Relaxed surfaces of Th3Sb4 (I-43d)

Miller indices refer to the conventional cell with roughly a = 9.4 Å. A slab's termination, or an adsorbate's site, needn't be the most stable one. Unless it was free, the lattice is the bulk crystal's, which may come from another functional.

A (100) slab (24 Sb and 18 Th atoms), relaxed in r2SCAN with the first 17 atoms held:
42
Lattice="9.4635 0 0 0 9.4635 0 0 0 29.8153" pbc="T T F"
Sb 1.616 6.348 12.542
Sb 7.847 7.847 12.542
Th 4.732 7.098 12.975
Sb 3.982 0.75 13.408
Sb 5.482 3.982 13.408
Th 7.098 1.183 14.158
Th 2.366 3.549 14.158
Sb 0.75 0.75 14.908
Sb 8.714 3.982 14.908
Th 0 7.098 15.341
Sb 3.116 6.348 15.774
Sb 6.348 7.847 15.774
Th 3.549 0 16.524
Th 5.915 4.732 16.524
Sb 6.348 1.616 17.274
Sb 3.116 3.116 17.274
Th 0 2.366 17.707
Sb 6.235 1.405 7.879
Th 9.077 2.264 8.489
Sb 8.799 5.438 8.622
Sb 0.711 8.8 8.64
Th 7.082 8.163 9.434
Th 2.338 6.162 9.552
Sb 5.427 5.433 10.099
Sb 3.995 8.736 10.172
Th 4.855 2.3 10.613
Sb 1.746 3.151 10.839
Sb 7.871 1.569 11.197
Th 1.239 0.059 11.718
Th 8.27 4.746 11.706
Sb 8.763 5.46 18.056
Sb 0.702 8.729 18.055
Th 7.111 8.15 19.049
Th 2.353 6.043 19.052
Th 4.734 2.366 19.821
Sb 5.475 5.427 19.842
Sb 3.992 8.769 19.839
Sb 7.672 1.392 20.718
Sb 1.798 3.34 20.721
Th 1.147 0.288 20.888
Th 8.321 4.443 20.894
Sb 0.002 7.098 21.607

A (100) slab (24 Sb and 18 Th atoms), relaxed in r2SCAN:
42
Lattice="9.4635 0 0 0 9.4635 0 0 0 29.8153" pbc="T T F"
Th 1.198 9.027 8.218
Sb 7.742 8.245 8.345
Sb 1.862 6.159 8.48
Sb 3.95 0.711 9.252
Th 4.883 7.074 9.253
Sb 5.475 4.031 9.396
Th 7.023 1.327 10.186
Th 2.397 3.514 10.227
Sb 8.722 3.99 10.86
Sb 0.676 0.788 10.969
Th 9.452 7.043 11.304
Sb 3.108 6.353 11.832
Sb 6.411 7.914 11.834
Th 5.944 4.759 12.511
Th 3.54 9.454 12.517
Sb 6.338 1.62 13.282
Sb 3.113 3.12 13.277
Th 9.46 2.389 13.739
Sb 0.744 8.718 14.136
Sb 8.714 5.49 14.153
Th 2.366 5.92 14.908
Th 7.098 8.289 14.908
Sb 5.482 5.49 15.662
Sb 3.987 8.718 15.679
Th 4.736 2.389 16.076
Sb 7.857 1.62 16.533
Sb 1.619 3.12 16.538
Th 8.251 4.759 17.304
Th 1.191 9.454 17.298
Sb 1.624 6.353 17.983
Sb 7.784 7.914 17.981
Th 4.744 7.043 18.511
Sb 4.056 0.788 18.846
Sb 5.474 3.99 18.956
Th 7.172 1.327 19.629
Th 2.335 3.514 19.588
Sb 8.721 4.031 20.42
Sb 0.781 0.711 20.563
Th 9.312 7.074 20.562
Sb 2.87 6.159 21.336
Sb 6.453 8.245 21.47
Th 3.534 9.027 21.598

A (100) slab (24 Sb and 18 Th atoms), relaxed in r2SCAN with the first 17 atoms held:
42
Lattice="9.4635 0 0 0 9.4635 0 0 0 29.3821" pbc="T T F"
Sb 1.616 6.348 12.109
Sb 7.847 7.847 12.109
Th 4.732 7.098 12.542
Sb 3.982 0.75 12.975
Sb 5.482 3.982 12.975
Th 7.098 1.183 13.725
Th 2.366 3.549 13.725
Sb 0.75 0.75 14.474
Sb 8.714 3.982 14.474
Th 0 7.098 14.908
Sb 3.116 6.348 15.341
Sb 6.348 7.847 15.341
Th 3.549 0 16.091
Th 5.915 4.732 16.091
Sb 6.348 1.616 16.84
Sb 3.116 3.116 16.84
Th 0 2.366 17.274
Sb 8.808 5.378 8.116
Sb 0.656 8.818 8.116
Th 0 2.366 8.197
Th 2.307 6.228 9.118
Th 7.157 7.967 9.118
Sb 5.382 5.363 9.607
Sb 4.082 8.833 9.607
Th 4.732 2.366 10.388
Sb 7.746 1.53 10.526
Sb 1.717 3.202 10.526
Th 1.228 0.026 11.262
Th 8.236 4.705 11.262
Sb 8.784 5.503 17.653
Sb 0.68 8.693 17.653
Th 2.448 5.959 18.577
Th 7.016 8.237 18.577
Sb 5.529 5.398 19.328
Sb 3.935 8.797 19.328
Th 4.732 2.366 19.403
Sb 7.723 1.605 20.15
Sb 1.74 3.126 20.15
Th 1.003 0.057 20.581
Th 8.461 4.675 20.581
Sb 1.306 6.555 21.668
Sb 8.158 7.64 21.668

A (310) slab (32 Sb and 24 Th atoms), relaxed in r2SCAN with the first 25 atoms held:
56
Lattice="9.4635 0 0 -4.7318 14.9632 0 0 0 27.3166" pbc="T T F"
Th -2.366 7.856 11.925
Th 0 11.596 11.925
Sb 0.75 2.044 12.025
Sb 3.982 7.007 12.099
Sb 1.616 14.489 12.099
Th 1.183 5.237 12.299
Sb 3.982 3.467 12.499
Sb -3.116 10.948 12.499
Sb 0.75 8.43 12.573
Th 7.098 2.619 12.673
Th 4.732 13.841 12.673
Sb -1.616 14.015 13.521
Th 3.549 9.726 13.795
Sb -1.616 5.437 14.069
Th 2.366 1.87 14.918
Th 4.732 5.611 14.918
Sb 0.75 11.022 15.018
Sb 8.714 1.022 15.091
Sb 6.348 8.504 15.091
Th 1.183 14.215 15.292
Sb 1.616 4.963 15.492
Sb 3.982 12.445 15.492
Sb 5.482 2.445 15.566
Th 0 7.856 15.666
Th -2.366 11.596 15.666
Sb 2.961 2.642 8.104
Th -1.214 6.878 8.325
Sb 5.373 8.024 8.759
Sb 1.542 5.559 8.927
Sb -0.665 12.943 8.989
Th 0.035 2.677 9.149
Th 2.263 13.909 9.227
Sb 6.324 1.989 9.321
Th -3.328 11.212 9.449
Sb -4.107 14.365 9.407
Sb -0.593 9.554 9.479
Th 4.623 4.799 9.688
Th 2.374 8.43 9.865
Th 3.49 0.732 10.6
Sb 7.729 4.983 10.59
Sb 3.142 11.337 10.886
Sb 3.138 8.123 16.707
Th 8.206 3.705 16.962
Sb -1.571 14.366 17.023
Th 2.296 11.017 17.726
Th 4.859 14.523 17.831
Sb -0.689 10.029 18.074
Sb 5.369 5.052 18.178
Th 6.166 8.337 18.168
Sb 1.552 2.516 18.251
Th 4.664 1.791 18.426
Th 2.253 5.553 18.366
Sb -0.678 6.478 18.542
Sb 5.341 11.38 18.627
Sb 1.618 14.065 18.609
Sb 7.675 1.492 19.487

A (211) slab (24 Sb and 18 Th atoms), relaxed in r2SCAN with the first 18 atoms held:
42
Lattice="8.1957 0 0 0 13.3835 0 0 0 27.1152" pbc="T T F"
Sb 3.665 0 11.578
Sb 7.763 6.692 11.578
Sb 5.031 8.977 11.673
Sb 0.933 11.098 11.673
Sb 2.665 3.346 12.286
Sb 6.762 3.346 12.286
Th 0.683 0.836 12.769
Th 4.781 5.855 12.769
Sb 2.299 7.752 13.605
Sb 6.397 12.323 13.605
Th 7.513 9.201 13.734
Th 3.415 10.874 13.734
Th 4.781 1.673 14.217
Th 0.683 5.019 14.217
Sb 2.299 0 15.442
Sb 6.397 6.692 15.442
Sb 7.763 2.286 15.537
Sb 3.665 4.406 15.537
Sb 2.543 1.96 7.91
Sb 6.641 4.732 7.91
Sb 8.147 9.907 8.439
Sb 4.049 10.168 8.439
Th 6.078 7.599 8.974
Th 1.98 12.476 8.974
Sb 7.618 0.952 9.735
Th 4.837 2.779 9.734
Th 0.74 3.913 9.734
Sb 3.52 5.74 9.735
Th 2.113 8.448 10.364
Th 6.211 11.628 10.364
Sb 1.192 9.946 16.513
Sb 5.29 10.129 16.513
Th 3.366 7.396 16.642
Th 7.464 12.679 16.642
Th 2.05 2.489 17.509
Th 6.147 4.203 17.509
Sb 4.988 1.162 17.801
Sb 0.89 5.53 17.801
Th 7.237 8.079 17.977
Th 3.139 11.996 17.977
Sb 0.852 0.199 19.248
Sb 4.95 6.493 19.248

A (321) slab (40 Sb and 30 Th atoms), relaxed in r2SCAN with the first 31 atoms held:
70
Lattice="8.1957 0 0 -2.7319 20.4436 0 0 0 29.8693" pbc="T T F"
Th 0.683 15.15 12.321
Sb 5.031 6.376 12.468
Sb 3.665 16.598 12.468
Sb 0.933 8.458 12.868
Th 4.781 3.103 12.953
Sb 3.665 10.721 13.207
Th 2.049 19.166 13.585
Sb 2.299 4.808 14.133
Th 0.683 2.008 14.218
Th -0.683 6.206 14.534
Th 0.683 11.317 14.534
Sb -1.433 13.872 14.534
Sb 2.665 13.872 14.534
Sb -0.433 17.292 14.472
Th 3.415 7.849 14.85
Sb 6.397 9.296 14.997
Sb 5.031 19.518 14.997
Sb 3.665 1.157 15.398
Th 4.781 16.245 15.482
Sb 6.397 3.419 15.736
Th 4.781 11.865 16.115
Th 0.683 15.15 16.747
Sb 2.299 17.95 16.662
Sb 2.299 9.99 17.001
Th 3.415 4.016 17.063
Sb 1.299 6.571 17.063
Sb 5.396 6.571 17.063
Th -0.683 19.348 17.063
Th 6.147 0.548 17.379
Sb 0.933 1.995 17.526
Sb -0.433 12.217 17.526
Sb 6.541 2.891 8.026
Sb 4.926 19.413 9.003
Sb -0.044 7.927 9.443
Th 3.64 16.541 9.442
Th 6.027 5.604 9.545
Sb 4.038 8.237 9.498
Th 4.928 0.571 9.621
Th 0.547 1.946 9.884
Sb 3.454 3.504 9.856
Sb 2.539 13.566 9.87
Sb -1.735 15.692 10.326
Th 1.947 10.35 10.472
Sb 1.059 18.069 10.557
Th 2.13 6.127 11.064
Sb -0.544 12.051 11.558
Th 6.22 9.241 11.697
Sb -0.435 4.212 11.886
Th -1.98 18.584 11.862
Sb 2.689 0.73 12.016
Sb 6.778 0.718 12.112
Th 4.788 13.571 12.057
Sb 3.683 14.259 17.91
Th -0.721 9.094 18.017
Sb -1.821 16.518 18.13
Th 7.504 4.523 18.49
Th 3.09 7.834 19.23
Sb 5.168 2.764 19.517
Sb 4.97 10.6 19.468
Th 2.081 11.958 19.497
Th 3.44 17.053 19.558
Th 6.16 13.703 19.817
Sb 1.332 19.536 19.789
Sb 5.41 19.76 19.779
Th 2.334 1.688 20.215
Sb 2.051 4.801 20.173
Sb 0.915 14.958 20.26
Sb 0.869 9.378 20.722
Th -0.889 17.512 20.846
Sb 5.047 15.688 21.908

A (611) slab (56 Sb and 42 Th atoms), relaxed in r2SCAN with the first 42 atoms held:
98
Lattice="13.3835 0 0 0 20.6253 0 0 0 25.6365" pbc="T T F"
Sb 12.323 1.8 10.918
Th 1.673 3.528 10.88
Sb 1.06 12.113 10.918
Th 11.711 13.841 10.88
Sb 0 6.288 11.086
Th 12.547 9.498 11.072
Sb 0 16.6 11.086
Th 0.836 19.811 11.072
Sb 10.038 7.48 11.367
Sb 3.346 17.793 11.367
Th 9.201 0.814 11.456
Th 4.182 11.127 11.456
Sb 4.406 5.057 11.686
Sb 8.977 15.37 11.686
Th 8.365 10.041 12.416
Th 5.019 20.354 12.416
Sb 5.631 8.314 12.453
Sb 7.752 18.626 12.453
Sb 6.692 2.488 12.621
Th 7.528 5.699 12.607
Sb 6.692 12.801 12.621
Th 5.855 16.012 12.607
Sb 10.038 3.681 12.902
Sb 3.346 13.994 12.902
Th 2.509 7.327 12.991
Th 10.874 17.64 12.991
Sb 2.286 1.258 13.221
Sb 11.098 11.57 13.221
Sb 1.06 4.514 13.989
Th 11.711 6.242 13.951
Sb 12.323 14.827 13.989
Th 1.673 16.555 13.951
Th 12.547 1.9 14.143
Th 0.836 12.212 14.143
Sb 0 9.002 14.156
Sb 0 19.314 14.156
Sb 3.346 10.194 14.437
Sb 10.038 20.507 14.437
Th 4.182 3.528 14.526
Th 9.201 13.841 14.526
Sb 8.977 7.771 14.756
Sb 4.406 18.083 14.756
Sb 12.434 9.047 7.761
Sb 0.949 19.36 7.761
Sb 13.109 3.778 7.855
Sb 0.275 14.09 7.855
Th 11.865 0.959 8.087
Th 1.518 11.271 8.087
Sb 3.57 4.811 8.246
Th 0.984 6.544 8.223
Sb 9.814 15.124 8.246
Th 12.4 16.856 8.223
Sb 9.061 2.25 8.527
Sb 4.323 12.563 8.527
Th 9.345 8.612 8.629
Th 4.038 18.925 8.629
Sb 7.834 5.71 9.175
Sb 5.549 16.023 9.175
Sb 6.69 10.056 9.435
Sb 6.694 20.369 9.435
Th 5.949 2.966 9.527
Th 7.434 13.279 9.527
Th 5.137 7.243 9.565
Th 8.246 17.555 9.565
Sb 3.313 1.052 9.805
Sb 10.07 11.365 9.805
Th 10.777 4.581 9.939
Th 2.607 14.894 9.939
Sb 2.413 8.841 9.984
Sb 10.97 19.154 9.984
Th 8.301 2.321 15.447
Th 5.083 12.634 15.447
Sb 5.555 0.704 15.588
Sb 7.828 11.017 15.588
Th 5.801 8.402 15.672
Th 7.582 18.715 15.672
Sb 6.727 5.118 15.905
Sb 6.656 15.431 15.905
Th 10.865 10.073 15.981
Th 2.519 20.386 15.981
Sb 3.242 6.442 16.111
Sb 10.142 16.755 16.111
Sb 11.058 3.801 16.282
Sb 2.326 14.114 16.282
Th 1.675 9.108 16.834
Th 11.708 19.42 16.834
Th 0.654 4.673 16.992
Th 12.73 14.986 16.992
Th 9.44 6.087 17.198
Th 3.944 16.399 17.198
Sb 0.104 1.519 17.34
Sb 13.279 11.831 17.34
Sb 12.274 7.412 17.389
Sb 1.109 17.725 17.389
Sb 2.827 2.442 17.595
Sb 10.557 12.754 17.595
Sb 8.966 0.081 17.697
Sb 4.418 10.393 17.697

A (411) slab (40 Sb and 30 Th atoms), relaxed in r2SCAN with the first 28 atoms held:
70
Lattice="13.3835 0 0 -6.6917 14.1953 0 0 0 27.4248" pbc="T T F"
Th -4.182 12.618 11.584
Sb 6.692 3.904 11.808
Th 5.855 7.098 12.142
Sb 3.346 5.059 12.216
Sb 11.098 2.616 12.271
Sb 7.752 9.713 12.271
Th 5.019 11.435 12.42
Th -2.509 8.675 12.699
Sb 6.692 14.156 12.923
Sb 3.346 1.116 13.331
Th 0.836 3.155 13.257
Sb -1.06 5.77 13.386
Sb 2.286 12.868 13.386
Th 1.673 7.492 13.536
Th 9.201 4.732 13.815
Sb 0 10.213 14.038
Sb -3.346 11.368 14.447
Th -0.836 13.407 14.372
Sb 7.752 1.827 14.502
Sb 4.406 8.925 14.502
Th 5.019 3.549 14.651
Th 10.874 0.789 14.93
Sb 6.692 6.27 15.154
Th 7.528 9.464 15.487
Sb 2.286 4.982 15.617
Sb -3.346 7.425 15.562
Sb 5.631 12.079 15.617
Th -5.019 13.801 15.766
Sb 4.633 4.052 7.975
Sb 5.768 7.508 8.707
Th 4.438 10.324 8.729
Sb 9.89 2.774 8.842
Sb 1.846 0.645 8.947
Th 7.46 4.756 8.988
Th 2.848 6.208 9.448
Th 8.398 9.136 9.385
Sb 6.887 11.914 9.447
Sb 3.074 12.861 9.785
Sb 1.028 3.336 9.903
Th 12.284 0.708 9.964
Sb -2.293 10.447 9.977
Th -1.605 4.965 10.367
Th 4.092 2.333 10.502
Sb 0.075 7.73 10.51
Sb -1.021 13.735 11.018
Sb 9.087 6.549 11.055
Sb 3.259 8.971 11.136
Th 0.67 10.996 11.053
Th 8.38 1.137 11.343
Sb -0.011 2.315 16.133
Th 2.543 11.072 16.219
Th -0.723 5.522 16.595
Sb 4.404 0.954 16.705
Th -1.676 10.04 16.707
Sb 9.912 3.623 16.9
Sb 1.01 8.223 16.854
Th 4.095 7.113 17.102
Sb -0.005 12.578 17.41
Th 7.39 1.474 17.524
Th 8.078 6.06 17.764
Sb -4.338 11.251 17.83
Sb 3.414 13.838 17.965
Th 2.475 2.986 18.128
Sb 5.553 4.221 18.13
Sb 6.582 8.695 18.592
Th 6.097 11.86 18.619
Th 11.909 2.082 18.831
Sb 3.838 9.582 19.006
Sb 1.06 0.314 19.071
Sb 0.161 4.623 19.468
